Relaxed point defects in PbS (Fm-3m)

Each is one defect in a periodic cell, named by the atoms that it adds and removes. Nearby atoms may have rearranged, and its site needn't be the most stable one. Unless it was free, the lattice is the bulk crystal's, which may come from another functional.

One S vacancy (Pb32S31), relaxed in r2SCAN+rVV10:
63
Lattice="0 11.8828 0 -11.8828 0 0 0 0 11.8828" pbc="T T T"
S -8.912 0.008 0.008
S -2.971 0.002 0.002
S -11.875 2.971 0.008
S -5.949 2.971 0.008
Pb -2.971 2.971 0
S -8.912 5.933 0.008
S -2.971 5.939 0.002
S -11.88 8.912 0.002
Pb -8.912 8.912 0
S -5.944 8.912 0.002
Pb -2.971 8.912 0
Pb -8.912 2.971 0.054
S -11.875 0.008 2.971
S -5.949 0.008 2.971
Pb -2.971 0 2.971
Pb -8.912 0.054 2.971
Pb -11.829 2.971 2.971
Pb -5.995 2.971 2.971
S -2.971 2.971 2.971
S -11.875 5.933 2.971
Pb -8.912 5.888 2.971
S -5.949 5.933 2.971
Pb -2.971 5.941 2.971
S -8.912 8.912 2.971
Pb -5.942 8.912 2.971
S -2.971 8.912 2.971
Pb 0 8.912 2.971
S -8.912 0.008 5.933
S -2.971 0.002 5.939
S -11.875 2.971 5.933
Pb -8.912 2.971 5.888
S -5.949 2.971 5.933
Pb -2.971 2.971 5.941
S -8.912 5.933 5.933
Pb -5.937 5.945 5.945
S -2.971 5.939 5.939
Pb -0.004 5.945 5.945
S -11.88 8.912 5.939
Pb -8.912 8.912 5.941
S -5.944 8.912 5.939
Pb -2.971 8.912 5.941
Pb -5.937 11.879 5.945
Pb -0.004 11.879 5.945
S -11.88 0.002 8.912
Pb -8.912 0 8.912
S -5.944 0.002 8.912
Pb -2.971 0 8.912
S -8.912 2.971 8.912
Pb -5.942 2.971 8.912
S -2.971 2.971 8.912
Pb 0 2.971 8.912
S -11.88 5.939 8.912
Pb -8.912 5.941 8.912
S -5.944 5.939 8.912
Pb -2.971 5.941 8.912
S -8.912 8.912 8.912
Pb -5.942 8.912 8.912
S -2.971 8.912 8.912
Pb 0 8.912 8.912
Pb -5.937 5.945 11.879
Pb -0.004 5.945 11.879
Pb -5.937 11.879 11.879
Pb -0.004 11.879 11.879

P in place of one S atom (PPb27S26, charge +1), relaxed in r2SCAN+rVV10:
54
Lattice="8.9121 0 -8.9121 0 8.9121 -8.9121 8.9121 8.9121 0" pbc="T T T"
Pb 11.956 11.977 -17.72
Pb 8.923 6.022 -14.863
Pb 11.886 8.992 -14.855
P 12.511 12.578 -14.868
S 14.131 14.08 -14.852
S 8.902 8.903 -14.849
Pb 8.914 11.834 -14.841
Pb 14.881 17.766 -14.848
Pb 11.989 11.996 -12
S 8.936 5.962 -11.858
S 5.966 8.889 -11.894
Pb 8.946 8.931 -11.863
S 11.916 8.955 -11.905
S 14.898 11.842 -11.881
S 8.935 11.906 -11.896
Pb 14.81 14.797 -11.885
S 11.893 14.924 -11.881
Pb 11.861 5.994 -11.835
Pb 5.975 11.835 -11.823
Pb 8.875 14.854 -11.819
S 5.928 5.895 -8.979
Pb 8.863 5.933 -8.97
Pb 5.938 8.852 -8.978
Pb 11.894 9.016 -8.959
Pb 14.867 11.82 -8.974
Pb 8.992 11.892 -8.967
Pb 11.832 14.893 -8.973
S 8.889 2.972 -8.907
S 11.874 5.995 -8.93
S 2.966 8.928 -8.902
S 8.896 8.904 -8.887
S 14.837 8.872 -8.907
S 5.954 11.832 -8.918
S 11.883 11.92 -8.907
Pb 5.872 14.776 -8.913
S 8.903 14.852 -8.898
S 6.206 2.65 -5.953
Pb 5.871 5.83 -5.963
Pb 11.477 6.234 -5.967
S 9.138 11.904 -5.952
Pb 3.016 3.068 -5.923
S 8.633 5.873 -5.911
S 2.707 6.256 -5.935
S 5.879 8.574 -5.948
Pb 8.975 8.95 -5.937
S 11.93 9.229 -5.945
Pb 6.215 11.47 -5.927
S 3.01 3.027 -2.966
S 8.935 8.932 -2.988
Pb 2.99 0.098 -2.924
Pb 0.092 2.99 -2.919
S 5.951 5.905 -2.922
Pb 5.945 8.844 -2.9
Pb 0.02 0.028 -0.012

P in place of one S atom (PPb64S63, charge -1), relaxed in r2SCAN+rVV10:
128
Lattice="-11.8828 0 11.8828 0 11.8828 11.8828 -11.8828 11.8828 0" pbc="T T T"
Pb -2.97 2.969 0.006
Pb -8.921 8.917 0.004
Pb -2.973 0.012 2.963
S -3.026 2.969 2.963
S -5.949 5.945 2.959
Pb -2.974 5.926 2.962
Pb -11.88 8.917 2.963
S -8.922 8.866 2.962
Pb -5.965 8.914 2.96
S -11.9 11.875 2.964
S -5.947 2.968 5.938
Pb -2.977 2.968 5.92
S -8.926 5.946 5.936
Pb -5.957 5.935 5.927
S -2.985 5.941 5.934
Pb -0.007 5.935 5.93
S -11.897 8.911 5.936
Pb -8.924 8.914 5.92
S -5.952 8.91 5.932
Pb -2.982 8.91 5.925
S -14.866 11.878 5.934
Pb -11.889 11.887 5.93
S -8.925 11.875 5.936
Pb -5.957 11.885 5.928
S -11.9 14.852 5.941
Pb -8.921 0.012 8.911
Pb -11.878 2.97 8.915
S -8.921 2.969 8.859
Pb -5.964 2.968 8.908
S -11.896 5.942 8.904
Pb -8.922 5.926 8.911
S -5.951 5.941 8.899
Pb -2.981 5.933 8.904
S -14.865 8.91 8.902
Pb -11.886 8.91 8.906
S -8.923 8.911 8.902
Pb -5.959 8.91 8.902
S -2.982 8.91 8.902
Pb -0.004 8.911 8.905
S -17.833 11.879 8.901
Pb -14.864 11.887 8.904
S -11.895 11.879 8.905
Pb -8.921 11.894 8.9
S -5.95 11.878 8.901
S -14.864 14.851 8.903
Pb -11.879 14.852 8.903
S -8.922 14.852 8.949
Pb -5.963 14.851 8.898
S -11.896 17.825 8.904
Pb -8.922 17.809 8.9
Pb -11.884 0.006 11.884
S -11.897 2.97 11.871
S -14.863 5.942 11.871
Pb -11.884 5.933 11.883
S -8.921 5.947 11.866
Pb -5.955 5.934 11.878
S -17.831 8.91 11.87
Pb -14.862 8.91 11.881
S -11.894 8.91 11.873
Pb -8.921 8.905 11.887
S -5.948 8.91 11.87
Pb -2.979 8.911 11.88
S -20.803 11.876 11.868
Pb -17.838 11.886 11.878
S -14.863 11.879 11.872
Pb -11.887 11.885 11.88
S -8.92 11.875 11.868
Pb -5.952 11.884 11.877
S -2.979 11.879 11.872
S -17.827 14.851 11.867
Pb -14.865 14.852 11.889
S -11.898 14.852 11.87
Pb -8.917 14.851 11.882
S -5.942 14.852 11.865
S -14.864 17.824 11.871
Pb -11.889 17.819 11.879
S -8.922 17.83 11.867
Pb -5.953 17.82 11.876
S -11.894 20.795 11.873
Pb -20.8 14.852 11.959
S -11.902 5.947 14.846
S -14.865 8.91 14.844
Pb -11.88 8.905 14.846
Pb -5.964 8.906 14.843
S -8.922 8.956 14.845
S -17.831 11.874 14.842
Pb -14.867 11.894 14.846
S -11.9 11.875 14.847
Pb -8.921 11.887 14.846
S -5.947 11.874 14.842
Pb -20.803 11.966 14.847
Pb -23.691 14.853 14.85
P -20.804 14.852 14.846
Pb -17.914 14.851 14.843
S -14.818 14.852 14.845
S -8.922 14.852 14.846
Pb -5.957 14.852 14.842
Pb -20.803 17.738 14.847
S -17.834 17.827 14.841
Pb -14.867 17.809 14.845
S -11.901 17.83 14.846
Pb -8.921 17.817 14.847
S -14.865 20.793 14.844
Pb -11.886 14.851 14.85
Pb -20.808 14.852 17.736
S -11.897 8.91 17.819
Pb -8.925 8.906 17.803
S -14.866 11.878 17.817
Pb -11.891 11.884 17.815
S -8.925 11.875 17.82
Pb -5.956 11.884 17.811
S -17.832 14.851 17.818
Pb -14.87 14.851 17.804
S -11.902 14.852 17.826
Pb -8.925 14.852 17.811
S -20.809 17.828 17.817
Pb -17.84 17.817 17.81
S -14.868 17.824 17.816
Pb -11.891 17.82 17.815
S -17.835 20.791 17.815
Pb -14.865 20.793 17.808
Pb -14.863 11.888 20.787
S -11.895 11.879 20.788
S -14.864 14.851 20.786
S -17.834 17.824 20.783
Pb -14.863 17.815 20.787
S -20.806 20.793 20.785
Pb -17.841 20.793 20.785

Tl in place of one Pb atom (Pb26S27Tl, charge +1), loosely relaxed in r2SCAN+rVV10:
54
Lattice="8.9121 0 -8.9121 0 8.9121 -8.9121 8.9121 8.9121 0" pbc="T T T"
S 8.169 8.915 -15.592
Pb 11.854 8.913 -14.854
S 11.836 11.893 -14.85
Pb 14.791 11.943 -14.792
S 14.784 14.83 -14.788
S 8.901 5.924 -11.917
Pb 8.996 8.914 -11.942
S 11.883 8.912 -11.896
Pb 14.845 8.913 -11.856
S 8.902 11.909 -11.914
Pb 11.872 11.911 -11.875
S 11.874 14.877 -11.88
Pb 5.946 5.898 -11.817
Pb 5.948 11.926 -11.816
S 14.846 11.89 -11.838
S 5.957 8.91 -11.618
Tl 0.446 8.914 -9.353
S 9.25 8.913 -9.255
Pb 8.952 5.898 -8.962
Pb 11.949 8.911 -8.997
Pb 8.957 11.928 -8.958
S 8.927 3.102 -8.929
Pb 3.001 5.92 -8.907
S 5.952 5.859 -8.854
S 11.909 5.911 -8.908
Pb 6.044 8.913 -8.859
Pb 3.003 11.9 -8.905
S 11.913 11.905 -8.907
S 5.951 11.968 -8.854
S 8.926 14.723 -8.93
Pb 6.011 14.833 -8.855
Pb 6.02 2.987 -8.848
S 3.384 8.907 -8.825
S 15.593 8.908 -8.173
Pb 8.848 2.993 -6.019
S 8.849 5.854 -5.955
Pb 11.81 5.9 -5.956
Pb 8.849 8.912 -6.048
S 11.607 8.915 -5.959
Pb 11.813 11.926 -5.952
S 8.85 11.967 -5.956
Pb 8.843 14.837 -6.027
S 5.872 2.995 -5.875
S 2.92 5.936 -5.939
Pb 5.874 5.882 -5.885
S 5.659 8.912 -5.669
Pb 14.495 8.913 -5.591
S 8.821 8.918 -3.378
S 2.963 2.948 -2.966
Pb 2.96 5.914 -2.964
Pb 8.898 5.924 -3.008
Pb 8.902 11.907 -3.007
Pb 2.945 0.001 -2.947
S 5.932 5.931 -2.93

Tl in place of one Pb atom (Pb63S64Tl, charge -1), relaxed in r2SCAN+rVV10:
128
Lattice="-11.8828 0 11.8828 0 11.8828 11.8828 -11.8828 11.8828 0" pbc="T T T"
Tl 0.001 0.001 0.002
Pb -2.954 2.954 0.003
Pb -5.941 5.942 0.003
Pb -8.927 8.932 0.003
S -2.969 2.968 2.971
Pb -0.002 2.954 2.955
S -5.942 5.943 2.976
Pb -11.882 8.932 2.958
S -8.914 8.916 2.971
Pb -14.836 11.884 2.957
Pb -8.93 11.884 2.955
S -11.884 11.883 3.084
Pb -5.941 0.001 5.943
S -5.941 2.974 5.944
Pb -11.882 5.941 5.944
S -8.908 5.942 5.943
Pb -5.94 5.943 5.944
S -2.973 5.943 5.945
Pb -14.848 8.916 5.944
S -11.881 8.907 5.943
Pb -8.914 8.917 5.942
S -5.94 8.911 5.945
S -14.859 11.884 5.946
Pb -11.883 11.884 5.942
S -8.905 11.883 5.941
Pb -5.94 11.883 5.943
Pb -8.916 14.85 5.939
Pb -14.849 14.851 5.943
S -11.882 14.859 5.942
Pb -11.882 17.824 5.944
Pb -8.928 0.001 8.931
Pb -11.882 2.954 8.931
S -8.914 2.968 8.916
Pb -14.847 5.941 8.92
S -11.88 5.942 8.908
Pb -8.914 5.941 8.917
S -5.939 5.942 8.912
Pb -17.823 8.916 8.919
S -14.853 8.911 8.914
Pb -11.88 8.918 8.92
S -8.906 8.91 8.911
Pb -5.937 8.917 8.919
S -2.965 8.916 8.92
S -17.819 11.884 8.907
Pb -14.844 11.883 8.922
S -11.879 11.882 8.939
Pb -8.915 11.883 8.917
S -5.939 11.883 8.908
Pb -2.951 11.885 8.934
Pb -11.882 14.848 8.919
Pb -5.938 14.85 8.918
Pb -17.825 14.851 8.918
S -14.855 14.856 8.912
S -8.908 14.856 8.909
Pb -14.848 17.826 8.92
S -11.881 17.823 8.908
Pb -8.914 17.825 8.917
Pb -11.88 20.814 8.934
Pb -8.931 2.954 11.884
S -11.884 3.079 11.884
S -14.859 5.943 11.887
Pb -11.883 5.941 11.885
S -8.906 5.942 11.884
Pb -5.941 5.942 11.885
S -17.823 8.907 11.886
Pb -14.847 8.919 11.887
S -11.882 8.939 11.884
Pb -8.917 8.919 11.884
S -5.941 8.907 11.886
S -20.683 11.883 11.883
Pb -17.824 11.884 11.884
S -14.828 11.883 11.887
Pb -11.882 11.883 11.884
S -8.938 11.882 11.881
Pb -5.94 11.883 11.886
S -3.082 11.884 11.886
Pb -14.848 14.848 11.886
S -11.884 14.827 11.884
Pb -8.918 14.848 11.883
S -17.825 14.86 11.885
S -5.942 14.86 11.885
S -14.86 17.824 11.886
Pb -11.882 17.826 11.885
S -8.905 17.823 11.884
S -11.881 20.687 11.885
Pb -14.834 20.814 11.888
S -11.885 11.883 14.828
Pb -8.92 11.883 14.847
Pb -11.885 14.848 14.85
Pb -14.85 5.941 14.854
S -11.883 5.942 14.862
Pb -8.917 5.941 14.851
Pb -17.825 8.917 14.853
S -14.856 8.91 14.861
Pb -11.883 8.919 14.851
S -8.909 8.91 14.858
Pb -5.939 8.917 14.853
S -17.825 11.884 14.862
Pb -14.849 11.884 14.852
S -5.945 11.884 14.862
S -20.799 14.852 14.851
Pb -17.828 14.85 14.851
S -14.859 14.857 14.86
S -8.911 14.856 14.857
Pb -5.941 14.851 14.852
S -17.825 17.825 14.859
Pb -14.85 17.826 14.854
S -11.884 17.823 14.862
Pb -8.917 17.826 14.851
S -14.85 20.799 14.856
Pb -14.848 8.917 17.83
S -11.881 8.907 17.825
Pb -8.914 8.916 17.828
S -14.859 11.883 17.826
Pb -11.881 11.883 17.826
S -8.905 11.883 17.821
Pb -14.849 14.85 17.83
S -17.824 14.856 17.826
S -11.883 14.859 17.826
Pb -8.916 14.85 17.827
S -20.791 17.824 17.826
Pb -17.823 17.824 17.826
S -14.855 17.825 17.828
S -17.822 20.793 17.828
S -11.881 11.883 20.685
S -14.85 14.852 20.801
S -17.822 17.825 20.795
S -20.795 20.799 20.8
